Relaxed structures: P2/c YTaO4(001) on P-3m1 La2O3(01-11)

3 cells of YTaO4(001) on 3 of La2O3(01-11), with [110] along [1-213]; the film is strained by +1.8% and −3.2% in the plane and +0.6% along its normal. The learned potential PET-MAD placed the film on the substrate, for up to three pairs of terminations. DFT then relaxed up to 6 Å on each side of the interface, with the rest of the substrate held and the rest of the film rigid, and the same atoms of each slab alone.

The interface (42 La, 147 O, 21 Ta and 21 Y atoms), relaxed in r2SCAN+rVV10:
231
Lattice="-1.9621 6.9629 0 -11.7723 0 0 0 0 51.84" pbc="T T F"
O -9.812 5.966 6.587
O -5.888 5.966 6.587
O -1.964 5.966 6.587
La -11.777 4.836 7.172
La -7.853 4.836 7.172
La -3.929 4.836 7.172
O -9.805 2.831 7.596
O -5.881 2.831 7.596
O -1.957 2.831 7.596
La -11.774 1.047 7.731
La -7.85 1.047 7.731
La -3.926 1.047 7.731
O -11.772 6.905 8.377
O -7.848 6.905 8.377
O -3.924 6.905 8.377
O -11.771 4.345 9.445
O -7.847 4.345 9.445
O -3.923 4.345 9.445
La -9.811 3.181 10.067
La -5.887 3.181 10.067
La -1.963 3.181 10.067
O -11.774 1.306 10.276
O -7.85 1.306 10.276
O -3.925 1.306 10.276
La -11.772 6.434 10.658
La -7.848 6.434 10.658
La -3.924 6.434 10.658
O -9.808 5.313 11.3
O -5.884 5.313 11.3
O -1.96 5.313 11.3
O -9.81 2.653 12.394
O -5.886 2.653 12.394
O -1.962 2.653 12.394
La -11.772 1.525 13.062
La -7.848 1.525 13.062
La -3.924 1.525 13.062
O -11.772 6.634 13.323
O -7.848 6.634 13.323
O -3.924 6.634 13.323
La -9.81 4.781 13.584
La -5.886 4.781 13.584
La -1.962 4.781 13.584
O -11.772 3.653 14.252
O -7.848 3.653 14.252
O -3.924 3.653 14.252
O -11.772 0.994 15.36
O -7.848 0.994 15.36
O -3.924 0.994 15.36
La -11.772 6.83 16.028
La -7.848 6.83 16.028
La -3.924 6.83 16.028
O -9.81 4.976 16.289
O -5.886 4.976 16.289
O -1.962 4.976 16.289
La -11.772 3.122 16.55
La -7.848 3.122 16.55
La -3.924 3.122 16.55
O -9.81 1.995 17.218
O -5.886 1.995 17.218
O -1.962 1.995 17.218
O -11.772 6.298 18.326
O -7.848 6.298 18.326
O -3.924 6.298 18.326
La -9.81 5.171 18.994
La -5.886 5.171 18.994
La -1.962 5.171 18.994
O -11.772 3.317 19.255
O -7.848 3.317 19.255
O -3.924 3.317 19.255
La -9.81 1.463 19.516
La -5.886 1.463 19.516
La -1.962 1.463 19.516
O -11.772 0.336 20.184
O -7.848 0.336 20.184
O -3.924 0.336 20.184
O -5.828 4.519 21.279
O -9.785 4.569 21.276
O -1.999 4.627 21.307
La -7.833 3.427 21.98
La -11.818 3.537 22.035
La -3.902 3.465 22.114
O -1.981 1.664 22.287
O -5.842 1.573 22.387
O -9.991 1.78 22.469
La -9.705 6.696 22.453
La -5.803 6.727 22.463
La -1.966 6.808 22.51
O -7.757 5.492 23.058
O -11.731 5.707 23.066
O -3.869 5.577 23.219
O -7.801 2.882 24.345
O -11.993 3.275 24.465
O -4.071 3.085 24.591
O -3.876 0.084 24.869
O -9.576 6.812 24.859
La -5.943 1.578 25.004
O -11.732 0.003 25.142
La -10.024 2.159 25.078
La -2.094 1.935 25.334
La -7.602 5.04 25.35
La -11.516 5.547 25.393
La -3.85 5.385 25.532
O -9.572 4.228 26.249
O -5.651 4.728 26.98
O -9.413 0.958 27.149
O -12.367 2.403 27.142
O -2.865 3.659 27.087
O -6.793 2.25 27.316
O -7.671 6.388 27.306
O -2.434 0.134 27.376
O -11.733 4.999 27.685
Ta -5.953 6.344 28.223
Ta -1.33 3.884 28.307
Y -9.478 5.287 28.334
Ta -8.255 1.766 28.359
Y -4.822 3.161 28.413
Y -11.937 0.72 28.46
O -2.088 5.555 28.987
O -4.452 1.033 29.068
O -9.059 3.29 29.075
O -7.649 0.392 29.52
O -5.123 5.134 29.588
O -12.288 2.809 29.728
O -10.113 0.986 29.821
O -2.944 3.277 29.776
O -7.534 5.621 29.79
O -6.377 2.783 30.058
O -1.625 0.481 30.165
O -10.771 5.103 30.201
Y -5.782 0.71 30.943
Y -3.209 5.345 30.942
Ta -2.126 2.047 31.043
Y -10.387 3.019 31.009
Ta -6.729 4.387 31.015
Ta -11.294 6.679 31.037
O -3.764 1.512 31.781
O -8.333 3.827 31.791
O -12.913 6.129 31.77
O -5.122 4.392 32.197
O -9.682 6.741 32.211
O -12.315 2.071 32.261
O -9.579 1.366 32.434
O -2.378 3.699 32.414
O -6.953 6.024 32.408
O -6.369 1.956 32.821
O -10.947 4.277 32.821
O -3.752 6.598 32.821
Y -11.486 0.442 33.64
Ta -7.971 1.417 33.609
Y -4.292 2.763 33.64
Ta -12.55 3.738 33.609
Y -8.87 5.084 33.64
Ta -5.355 6.059 33.609
O -3.871 0.691 34.454
O -8.45 3.012 34.454
O -13.028 5.333 34.454
O -7.171 0.185 34.895
O -11.749 2.506 34.895
O -4.554 4.827 34.895
O -9.581 0.698 35.011
O -2.387 3.019 35.011
O -6.965 5.34 35.011
O -1.109 0.191 35.449
O -5.687 2.512 35.449
O -10.265 4.833 35.449
Y -5.263 0.441 36.265
Ta -1.585 1.785 36.294
Y -9.842 2.762 36.265
Ta -6.163 4.106 36.294
Y -2.647 5.082 36.265
Ta -10.741 6.427 36.294
O -3.188 1.248 37.083
O -7.766 3.569 37.083
O -12.344 5.89 37.083
O -11.781 1.808 37.52
O -4.587 4.129 37.52
O -9.165 6.45 37.52
O -9.009 1.122 37.673
O -1.815 3.443 37.673
O -6.393 5.764 37.673
O -5.83 1.683 38.108
O -10.408 4.004 38.108
O -3.213 6.325 38.108
Y -10.947 0.168 38.928
Ta -7.432 1.144 38.897
Y -3.753 2.489 38.928
Ta -12.011 3.465 38.897
Y -8.331 4.81 38.928
Ta -4.816 5.786 38.897
O -3.332 0.418 39.742
O -7.91 2.739 39.742
O -12.488 5.06 39.742
O -11.211 2.202 40.116
O -4.017 4.523 40.116
O -8.595 6.844 40.116
O -9.045 0.434 40.376
O -1.851 2.755 40.376
O -6.429 5.076 40.376
O -5.171 2.219 40.742
O -9.749 4.54 40.742
O -2.555 6.861 40.742
Y -4.739 0.16 41.575
Ta -1.061 1.47 41.605
Y -9.317 2.481 41.575
Ta -5.639 3.792 41.605
Y -2.123 4.802 41.575
Ta -10.217 6.112 41.605
O -2.665 0.899 42.422
O -7.243 3.22 42.422
O -11.821 5.541 42.422
O -11.21 1.637 42.644
O -4.016 3.957 42.644
O -8.594 6.278 42.644
O -8.613 0.803 43.168
O -1.419 3.124 43.168
O -5.997 5.445 43.168
O -5.208 1.465 43.471
O -9.786 3.786 43.471
O -2.592 6.107 43.471
Ta -6.93 1.069 44.184
Y -3.328 2.304 44.207
Ta -11.508 3.39 44.184
Y -7.906 4.625 44.207
Ta -4.314 5.711 44.184
Y -12.484 6.946 44.207
O -2.78 0.277 45.119
O -7.358 2.598 45.119
O -11.936 4.919 45.119
O -11.252 1.934 45.268
O -4.058 4.255 45.268
O -8.636 6.576 45.268

The strained slab of P2/c YTaO4(001) alone (84 O, 21 Ta and 21 Y atoms), relaxed in r2SCAN+rVV10:
126
Lattice="-1.9621 6.9629 0 -11.7723 0 0 0 0 32" pbc="T T F"
O -9.715 1.133 7.015
O -2.521 3.454 7.015
O -7.101 5.776 7.015
O -6.815 2.3 7.161
O -11.393 4.621 7.16
O -4.201 6.942 7.161
Ta -8.347 1.785 8.049
Ta -12.925 4.106 8.049
Ta -5.732 6.426 8.049
Y -11.909 0.701 8.054
Y -4.714 3.022 8.054
Y -9.293 5.343 8.054
O -4.429 1.049 8.83
O -9.008 3.371 8.829
O -1.814 5.691 8.829
O -7.634 0.351 9.153
O -12.212 2.672 9.153
O -5.018 4.993 9.153
O -10.096 1.015 9.614
O -2.902 3.335 9.614
O -7.48 5.656 9.614
O -1.688 0.452 9.835
O -6.266 2.773 9.836
O -10.845 5.094 9.835
Y -5.821 0.705 10.697
Y -10.399 3.026 10.697
Y -3.205 5.347 10.697
Ta -2.164 2.018 10.757
Ta -6.742 4.339 10.757
Ta -11.32 6.66 10.757
O -3.766 1.473 11.534
O -8.345 3.794 11.534
O -12.923 6.115 11.533
O -12.309 2.106 11.903
O -5.114 4.427 11.903
O -9.693 6.748 11.903
O -9.6 1.365 12.18
O -2.405 3.686 12.18
O -6.984 6.006 12.18
O -6.389 1.975 12.548
O -10.967 4.296 12.548
O -3.772 6.617 12.548
Ta -7.991 1.436 13.337
Ta -12.569 3.757 13.337
Ta -5.375 6.078 13.337
Y -11.506 0.461 13.368
Y -4.312 2.782 13.368
Y -8.89 5.103 13.368
O -3.891 0.71 14.181
O -8.469 3.031 14.181
O -13.047 5.352 14.181
O -7.191 0.204 14.622
O -11.769 2.525 14.622
O -4.574 4.846 14.622
O -9.601 0.717 14.739
O -2.407 3.038 14.739
O -6.985 5.359 14.739
O -1.129 0.21 15.176
O -5.707 2.531 15.176
O -10.285 4.852 15.176
Y -5.283 0.46 15.993
Ta -1.605 1.804 16.022
Y -9.861 2.781 15.993
Ta -6.183 4.125 16.022
Y -2.667 5.101 15.993
Ta -10.761 6.446 16.022
O -3.208 1.267 16.81
O -7.786 3.588 16.81
O -12.364 5.909 16.81
O -11.801 1.827 17.247
O -4.606 4.148 17.247
O -9.184 6.469 17.247
O -9.029 1.141 17.401
O -1.835 3.462 17.401
O -6.413 5.783 17.401
O -5.849 1.702 17.836
O -10.428 4.023 17.836
O -3.233 6.344 17.836
Ta -7.452 1.163 18.625
Ta -12.03 3.484 18.625
Ta -4.836 5.805 18.625
Y -10.967 0.187 18.656
Y -3.773 2.508 18.656
Y -8.351 4.829 18.656
O -3.352 0.437 19.469
O -7.93 2.758 19.469
O -12.508 5.079 19.469
O -11.231 2.221 19.844
O -4.037 4.542 19.844
O -8.615 6.863 19.844
O -9.065 0.453 20.104
O -1.871 2.774 20.104
O -6.449 5.095 20.104
O -5.191 2.238 20.47
O -9.769 4.559 20.47
O -2.575 6.88 20.47
Y -4.759 0.179 21.303
Ta -1.081 1.489 21.332
Y -9.337 2.5 21.303
Ta -5.659 3.811 21.332
Y -2.143 4.821 21.303
Ta -10.237 6.131 21.332
O -2.685 0.918 22.15
O -7.263 3.239 22.15
O -11.841 5.56 22.15
O -11.23 1.655 22.372
O -4.036 3.976 22.372
O -8.614 6.297 22.372
O -8.633 0.822 22.895
O -1.439 3.143 22.895
O -6.017 5.464 22.895
O -5.228 1.484 23.199
O -9.806 3.805 23.199
O -2.612 6.126 23.199
Y -10.542 0.002 23.934
Ta -6.95 1.088 23.912
Y -3.348 2.323 23.934
Ta -11.528 3.409 23.912
Y -7.926 4.644 23.934
Ta -4.334 5.73 23.912
O -2.8 0.296 24.846
O -7.378 2.617 24.846
O -11.956 4.938 24.846
O -11.272 1.953 24.995
O -4.077 4.274 24.995
O -8.656 6.595 24.995
